Relaxed surfaces of NaBiOsAlO6 (R3)

Miller indices refer to the conventional cell with roughly a = 5.4 Å, c = 13.4 Å. A slab's termination, or an adsorbate's site, needn't be the most stable one. Unless it was free, the lattice is the bulk crystal's, which may come from another functional.

A (02-21) slab (10 Al, 10 Bi, 10 Na, 60 O and 10 Os atoms), relaxed in r2SCAN with the first 38 atoms held:
100
Lattice="9.266 0 0 3.1686 10.3619 0 0 0 26.2065" pbc="T T F"
O 3.968 0.357 10.955
O 5.553 5.538 10.955
Al 6.158 3.778 11.237
Al 7.742 8.959 11.237
O 6.958 2.02 11.465
O 8.542 7.201 11.465
Na 3.042 4.731 11.818
Na 4.626 9.912 11.818
O 2.507 2.407 11.87
O 4.091 7.588 11.87
O 7.798 4.452 12.028
O 9.382 9.633 12.028
Os 7.724 0.467 12.384
Os 9.308 5.648 12.384
O 9.309 1.594 12.675
O 10.893 6.775 12.675
O 5.366 3.655 12.942
O 6.95 8.836 12.942
Bi 4.389 1.485 13.008
Bi 5.974 6.665 13.008
O 10.184 4.12 13.264
O 11.769 9.301 13.264
Al 1.523 2.361 13.546
Al 3.108 7.542 13.546
O 2.324 0.603 13.774
O 3.908 5.784 13.774
Na 7.673 3.314 14.127
Na 9.257 8.495 14.127
O 7.139 0.99 14.179
O 8.723 6.171 14.179
O 3.164 3.035 14.336
O 4.748 8.216 14.336
Os 4.674 4.231 14.693
Os 6.258 9.412 14.693
O 4.674 0.177 14.984
O 6.259 5.358 14.984
O 0.731 2.238 15.251
O 2.315 7.419 15.251
O 6.546 2.95 7.204
O 8.13 8.131 7.204
O 8.924 1.345 7.962
O 10.508 6.526 7.962
Os 8.135 2.928 8.075
O 9.373 4.266 8.132
Os 9.72 8.109 8.075
O 10.958 9.447 8.132
Bi 4.937 4.125 8.313
Bi 6.522 9.306 8.313
O 3.871 1.102 8.427
O 5.455 6.283 8.427
O 2.349 3.4 9.119
Al 1.608 5.027 9.071
O 3.933 8.581 9.119
Al 3.193 10.208 9.071
O 6.994 3.931 9.39
O 8.578 9.112 9.39
Na 6.028 0.952 9.549
Na 7.612 6.133 9.549
O 1.491 0.748 9.746
O 3.076 5.929 9.746
Os 3.07 1.836 10.002
Os 4.655 7.017 10.002
O 4.73 3.016 10.237
O 6.314 8.197 10.237
O 9.96 5.102 10.605
O 11.544 10.283 10.605
Bi 9.135 2.886 10.843
Bi 10.719 8.067 10.843
Bi 8.954 0.136 15.357
Bi 10.538 5.317 15.357
O 5.529 2.733 15.6
O 7.113 7.914 15.6
Al 6.06 0.958 15.953
Al 7.645 6.139 15.953
O 8.55 4.369 16.08
O 10.134 9.55 16.08
Na 3.08 1.937 16.469
O 4.079 4.772 16.473
Na 4.665 7.118 16.469
O 5.663 9.953 16.473
O 7.773 1.595 16.641
O 9.357 6.776 16.641
Os 9.245 2.848 17.101
Os 10.83 8.028 17.101
O 1.584 3.978 17.451
O 3.168 9.159 17.451
O 5.195 0.759 17.561
O 6.779 5.939 17.561
O 0.873 1.361 17.889
Bi 5.91 4.035 17.866
Al 3.014 4.891 17.938
O 2.457 6.542 17.889
Bi 7.494 9.216 17.866
Al 4.598 10.072 17.938
Na 7.421 0.495 18.645
O 8.392 3.407 18.604
Na 9.006 5.676 18.645
O 9.976 8.588 18.604
O 4.229 4.457 19.07
O 5.814 9.638 19.07

A (02-21) slab (10 Al, 10 Bi, 10 Na, 60 O and 10 Os atoms), relaxed in r2SCAN with the first 40 atoms held:
100
Lattice="9.266 0 0 3.1686 10.3619 0 0 0 26.0967" pbc="T T F"
Na 6.092 0.968 10.903
Na 7.676 6.149 10.903
O 7.142 3.824 10.955
O 8.726 9.005 10.955
O 1.582 0.688 11.113
O 3.167 5.869 11.113
Os 3.092 1.884 11.47
Os 4.677 7.065 11.47
O 4.677 3.012 11.76
O 6.261 8.193 11.76
O 10 5.072 12.028
O 11.584 10.253 12.028
Bi 9.024 2.902 12.094
Bi 10.608 8.083 12.094
O 3.968 0.357 12.349
O 5.553 5.538 12.349
Al 6.158 3.778 12.631
Al 7.742 8.959 12.631
O 6.958 2.02 12.859
O 8.542 7.201 12.859
Na 3.042 4.731 13.212
Na 4.626 9.912 13.212
O 2.507 2.407 13.264
O 4.091 7.588 13.264
O 7.798 4.452 13.422
O 9.382 9.633 13.422
Os 7.724 0.467 13.779
Os 9.308 5.648 13.779
O 9.309 1.594 14.069
O 10.893 6.775 14.069
O 5.366 3.655 14.336
O 6.95 8.836 14.336
Bi 4.389 1.485 14.402
Bi 5.974 6.665 14.402
O 10.184 4.12 14.658
O 11.769 9.301 14.658
Al 1.523 2.361 14.94
Al 3.108 7.542 14.94
O 2.324 0.603 15.168
O 3.908 5.784 15.168
Bi 8.079 0.59 7.588
O 8.698 2.671 7.575
Bi 9.663 5.771 7.588
O 10.282 7.852 7.575
O 3.852 2.623 7.695
O 5.437 7.804 7.695
O 6.835 4.796 8.12
O 8.42 9.977 8.12
Al 4.812 1.325 8.365
Al 6.396 6.506 8.365
Na 1.585 2.326 8.466
Na 3.169 7.507 8.466
O 0.742 0.128 8.576
O 2.326 5.309 8.576
O 6.451 1.96 8.651
O 8.035 7.14 8.651
Os 7.758 3.371 9.126
Os 9.342 8.552 9.126
Bi 4.102 4.131 9.279
Bi 5.687 9.312 9.279
O 9.239 4.661 9.436
O 10.823 9.842 9.436
O 3.895 1.206 9.855
O 5.479 6.387 9.855
O 8.65 1.88 10.088
O 10.234 7.061 10.088
Al 9.258 0.091 10.386
O 2.307 3.423 10.426
Al 10.843 5.272 10.386
O 3.891 8.604 10.426
Na 7.64 3.243 15.311
Na 9.225 8.424 15.311
O 7.043 0.968 15.509
O 8.627 6.149 15.509
O 3.045 3.145 15.819
O 4.63 8.326 15.819
Os 4.721 4.221 16.174
Os 6.305 9.402 16.174
O 4.687 0.158 16.451
O 6.271 5.339 16.451
O 9.886 2.181 16.641
O 11.471 7.362 16.641
Bi 1.817 5.073 16.697
Bi 3.401 10.254 16.697
Al 6.214 1.057 17.065
O 5.4 2.644 17.055
Al 7.799 6.238 17.065
O 6.984 7.825 17.055
O 3.792 4.897 17.694
O 5.376 10.078 17.694
Na 3.063 1.965 17.896
Na 4.648 7.146 17.896
O 7.76 1.759 17.963
Os 8.94 3.171 18.036
O 9.345 6.94 17.963
Os 10.524 8.352 18.036
O 8.071 4.704 18.182
O 9.655 9.885 18.182
O 1.292 3.442 18.73
O 2.876 8.623 18.73

A (01-15) slab (10 Al, 10 Bi, 10 Na, 60 O and 10 Os atoms, net moment 2 μB), relaxed in r2SCAN with the first 36 atoms held:
100
Lattice="9.3511 0 0 3.1353 10.372 0 0 0 26.2478" pbc="T T F"
Bi 3.018 4.745 11.003
Bi 4.585 9.931 11.003
Al 6.245 3.769 11.377
Al 7.813 8.955 11.377
O 4.54 3.066 11.747
O 6.108 8.252 11.747
O 8.799 0.511 11.884
O 10.367 5.697 11.884
O 4.242 0.287 12.044
Na 9.347 2.831 11.981
O 5.81 5.473 12.044
Na 10.914 8.017 11.981
Os 3.16 1.872 12.481
Os 4.728 7.058 12.481
O 2.125 3.503 12.817
O 3.692 8.689 12.817
O 6.97 3.185 13.015
O 8.537 8.371 13.015
O 1.773 0.636 13.102
O 3.341 5.822 13.102
Bi 6.154 0.964 13.289
Bi 7.722 6.15 13.289
Al 1.599 5.174 13.663
Al 3.166 10.36 13.663
O 9.245 4.471 14.033
O 10.812 9.657 14.033
O 4.152 1.916 14.169
O 5.72 7.102 14.169
O 8.946 1.693 14.33
Na 4.7 4.236 14.267
O 10.514 6.879 14.33
Na 6.268 9.422 14.267
Os 7.864 3.278 14.767
Os 9.432 8.464 14.767
O 6.829 4.909 15.102
O 8.397 10.095 15.102
O 5.487 3.213 7.315
Na 9.092 0.006 7.533
O 6.786 7.866 7.711
O 3.982 8.349 7.807
O 2.731 3.034 8.005
Os 4.175 4.068 8.167
Os 5.625 9.117 8.236
O 6.951 0.22 8.441
O 1.908 0.536 8.379
O 3.595 5.775 8.365
O 8.483 5.479 8.464
Bi 7.52 3.428 8.649
Bi 8.942 8.515 8.641
Al 1.507 2.238 9.188
Al 3.064 7.478 9.161
O 9.139 1.674 9.301
O 10.729 6.875 9.36
O 5.607 4.367 9.492
O 7.219 9.578 9.506
Na 4.66 1.355 9.758
O 10.437 3.985 9.786
Na 6.273 6.529 9.766
O 12.005 9.204 9.822
Os 9.389 5.618 10.102
Os 7.759 0.427 10.151
O 6.733 2.117 10.432
O 8.337 7.309 10.452
O 2.357 1.787 10.679
O 7.932 4.396 10.726
O 3.912 6.971 10.674
O 9.518 9.597 10.788
O 6.467 2.038 15.348
O 2.353 4.63 15.275
O 3.93 9.77 15.314
O 8.053 7.201 15.364
Bi 2.066 2.42 15.527
Bi 3.397 7.526 15.451
Al 6.43 6.515 16.067
Al 4.899 1.348 16.155
Na 7.968 0.473 16.382
O 3.155 0.637 16.433
Na 9.526 5.591 16.43
O 4.644 5.927 16.356
O 4.147 3.052 16.496
O 5.803 8.293 16.539
O 8.543 3.339 16.611
O 10.126 8.561 16.62
Os 3.299 4.703 17.179
Os 4.899 9.843 17.169
O 0.64 1.031 17.491
O 2.152 6.298 17.5
O 5.797 0.766 17.619
O 1.793 3.485 17.612
O 3.435 8.565 17.647
O 7.098 5.924 17.668
Al 9.62 2.718 17.989
Al 11.188 7.948 18.005
Bi 6.815 3.872 18.077
Bi 8.486 9.204 18.127
O 4.245 4.793 18.73
Na 5.087 6.984 18.668
O 5.636 9.757 18.757
O 8.512 3.303 19.179
O 10.152 8.601 19.215

A (01-12) slab (4 Al, 4 Bi, 4 Na, 24 O and 4 Os atoms), relaxed in r2SCAN with the first 17 atoms held:
40
Lattice="5.3665 0 0 0.0003 5.418 0 0 0 28.6271" pbc="T T F"
Na 0.105 5.415 11.331
O 5.295 3.031 11.36
O 2.711 5.077 11.412
O 1.191 1.113 13.136
O 3.879 1.517 13.056
Al 2.782 -0.001 13.26
Os 0.062 2.709 13.287
O 4.238 4.257 13.53
O 1.534 3.965 13.593
Bi 0.307 5.416 15.034
Na 2.838 2.704 15.143
O 2.662 0.32 15.172
O 0.078 2.366 15.224
O 3.925 3.82 16.948
O 1.246 4.224 16.868
Al 0.149 2.706 17.072
Os 2.796 5.416 17.099
Bi 0.12 0.296 7.619
O 2.395 0.304 7.555
O 0.21 2.387 7.623
Na 2.564 2.7 7.65
O 3.724 3.735 9.323
O 0.975 4.413 9.294
Al 0.038 2.775 9.427
Os 2.67 0.02 9.451
O 4.354 1.064 9.496
O 1.611 1.669 9.773
Bi 2.887 2.809 11.318
O 4.276 1.255 17.444
O 1.604 1.561 17.375
Bi 3.024 2.623 19.003
O 0.055 3.106 19.015
O 2.737 5.093 19.009
Na 0.241 0.1 19.098
O 4.189 1.395 20.633
Al 2.884 0.013 20.767
O 1.579 1.446 20.754
Os 0.231 2.862 20.862
O 4.159 4.104 21.12
O 1.52 4.154 21.231
